Relaxed crystal structures

CdSe2 (Pnnm), relaxed in r2SCAN+rVV10:
{"group": "Pnnm", "cell": {"a": 5.354, "b": 6.672, "c": 4.216}, "sites": [["Cd", "2a", 0, 0, 0], ["Se", "4g", 0.1789, 0.3954, 0]]}

CuSe (Pbca), relaxed in r2SCAN+rVV10:
{"group": "Pbca", "cell": {"a": 5.569, "b": 7.005, "c": 7.262}, "sites": [["Cu", "8c", 0.4535, 0.1136, 0.867], ["Se", "8c", 0.1418, 0.0824, 0.1038]]}

Cu2Se3 (C2), relaxed in r2SCAN+rVV10:
{"group": "C2", "cell": {"a": 10.868, "b": 4.437, "c": 4.034, "beta": 82.42}, "sites": [["Cu", "4c", 0.1545, 0.641, 0.1907], ["Se", "4c", 0.1523, 0.3398, 0.6977], ["Se", "2a", 0, -0.0368, 0]]}

Cu2Se (Pnnm), relaxed in r2SCAN+rVV10:
{"group": "Pnnm", "cell": {"a": 6.923, "b": 6.941, "c": 4.084}, "sites": [["Cu", "4g", 0.0818, 0.185, 0], ["Cu", "4g", 0.1796, 0.5371, 0], ["Se", "4g", 0.2624, 0.8663, 0]]}
